Relaxed structures from a DFT study of Al on In's site in In2O3 (Ia-3)

They can include metastable forms and reference structures, such as a clean host or a free molecule. Learned potentials proposed many of the starting structures, and made any amorphous part.

A periodic cell (AlIn63O96), relaxed in r2SCAN:
160
Lattice="-10.1569 0 10.1569 -10.1569 0 -10.1569 0 -10.1569 -10.1569" pbc="T T T"
In -10.556 -10.103 -17.806
O -8.998 -9.046 -16.815
O -11.878 -8.885 -16.478
In -10.212 -7.65 -15.633
In -7.633 -9.813 -15.235
O -13.658 -8.966 -14.105
O -9.059 -8.586 -14.056
O -11.269 -6.659 -14.075
O -6.278 -9.043 -13.66
In -9.815 -10.155 -12.699
In -12.698 -7.615 -12.702
In -7.619 -7.618 -12.695
In -10.503 -5.079 -12.71
O -11.353 -9.034 -11.727
O -8.96 -6.193 -11.73
O -14.117 -8.584 -11.351
O -11.272 -3.504 -11.355
O -8.582 -8.958 -11.271
O -3.968 -8.577 -11.316
O -6.178 -6.65 -11.335
O -11.727 -6.27 -11.291
In -10.154 -7.615 -10.505
In -12.696 -9.811 -10.157
In -7.604 -5.423 -10.156
In -12.694 -4.73 -10.16
In -2.573 -9.759 -10.102
In -15.238 -7.619 -9.81
In -5.025 -7.586 -9.758
In -10.158 -2.525 -9.811
O -16.808 -8.962 -9.033
O -6.608 -8.954 -9.04
O -11.271 -8.581 -8.961
O -9.024 -6.648 -8.964
O -13.66 -6.274 -9.043
O -8.584 -3.881 -9.041
O -14.113 -3.508 -8.961
O -11.739 -1.16 -9.045
O -1.244 -8.437 -8.883
O -3.359 -6.352 -8.913
O -14.041 -9.044 -8.58
O -16.431 -6.198 -8.583
O -6.239 -6.19 -8.576
O -11.35 -3.944 -8.587
O -8.979 -1.099 -8.585
O -3.807 -8.914 -8.436
In -5.393 -10.126 -7.606
In -17.782 -7.617 -7.614
In -12.697 -7.618 -7.617
In -7.612 -7.619 -7.62
Al -2.54 -7.618 -7.617
In -14.89 -5.078 -7.618
In -9.809 -5.075 -7.62
In -4.681 -5.133 -7.585
In -12.694 -2.533 -7.616
In -7.619 -2.54 -7.617
O -1.274 -6.322 -6.798
O -8.963 -9.038 -6.651
O -11.353 -6.192 -6.654
O -14.045 -1.13 -6.656
O -16.438 -3.967 -6.647
O -6.258 -3.98 -6.649
O -3.836 -6.799 -6.35
O -16.371 -8.588 -6.27
O -6.209 -8.579 -6.269
O -14.123 -6.655 -6.273
O -9.043 -3.503 -6.277
O -11.274 -1.529 -6.281
O -11.734 -8.962 -6.191
O -18.786 -6.282 -6.194
O -8.587 -6.274 -6.201
O -13.663 -3.884 -6.196
O -3.499 -3.919 -6.189
O -6.654 -1.199 -6.192
In -10.157 -7.617 -5.424
In -5.079 -2.554 -5.422
In -15.241 -2.541 -5.422
In -7.62 -9.814 -5.073
In -2.508 -5.477 -5.132
In -12.698 -5.425 -5.077
In -17.789 -4.742 -5.083
In -7.616 -4.736 -5.08
In -12.708 -0.314 -5.109
In -5.048 -7.629 -4.764
In -15.24 -7.621 -4.729
In -10.164 -2.526 -4.741
O -16.812 -6.278 -3.963
O -6.637 -6.284 -3.977
O -11.728 -3.877 -3.966
O -1.572 -3.9 -3.979
O -8.589 -1.199 -3.96
O -13.667 -8.966 -3.943
O -9.047 -8.588 -3.876
O -11.277 -6.652 -3.883
O -16.355 -3.515 -3.882
O -6.197 -3.509 -3.879
O -14.119 -1.568 -3.887
O -3.965 -1.575 -3.879
O -6.27 -9.039 -3.51
O -14.041 -6.202 -3.507
O -3.877 -6.195 -3.549
O -19.116 -3.962 -3.508
O -8.962 -3.961 -3.514
O -11.363 -1.102 -3.521
In -5.416 -5.084 -2.552
In -9.821 -10.152 -2.525
In -12.696 -7.621 -2.532
In -7.619 -7.618 -2.538
In -15.579 -5.081 -2.535
In -10.502 -5.074 -2.54
In -17.773 -2.537 -2.541
In -12.697 -2.54 -2.538
In -7.621 -2.542 -2.536
In -2.54 -2.54 -2.538
In -14.893 -0.005 -2.537
In -4.735 0 -2.524
O -8.968 -6.197 -1.566
O -14.031 -3.978 -1.556
O -3.88 -3.964 -1.575
O -16.432 -1.118 -1.563
O -6.278 -1.117 -1.568
O -11.361 -9.041 -1.527
O -6.191 -6.648 -1.201
O -11.275 -3.511 -1.19
O -19.198 -1.57 -1.198
O -9.04 -1.564 -1.195
O -8.601 -8.953 -1.1
O -11.736 -6.27 -1.129
O -16.805 -3.88 -1.117
O -6.643 -3.883 -1.118
O -13.666 -1.202 -1.111
O -3.508 -1.179 -1.098
In -10.189 -7.608 -0.313
In -15.231 -2.553 -0.336
In -5.077 -2.536 -0.342
In -7.617 -5.422 -0.004
In -12.687 -4.765 0.032
In -17.779 -0.343 0.003
In -7.606 -0.337 0.006
In -10.153 -2.538 0.345
O -8.591 -3.888 1.119
O -11.731 -1.195 1.12
O -9.028 -6.657 1.192
O -14.12 -3.551 1.204
O -16.351 -1.576 1.2
O -6.181 -1.557 1.205
O -11.349 -3.949 1.579
O -8.956 -1.112 1.571
In -9.844 -5.11 2.53
In -12.7 -2.546 2.539
In -7.619 -2.54 2.54
In -15.585 -0.004 2.543
In -10.504 -0.001 2.541
O -14.045 -1.135 3.51
O -9.057 -3.522 3.875
O -11.281 -1.572 3.884
O -6.647 -1.191 3.961
In -12.7 -0.349 5.083
In -10.16 -2.543 5.422
O -8.594 -1.196 6.198
O -11.357 -1.115 6.655
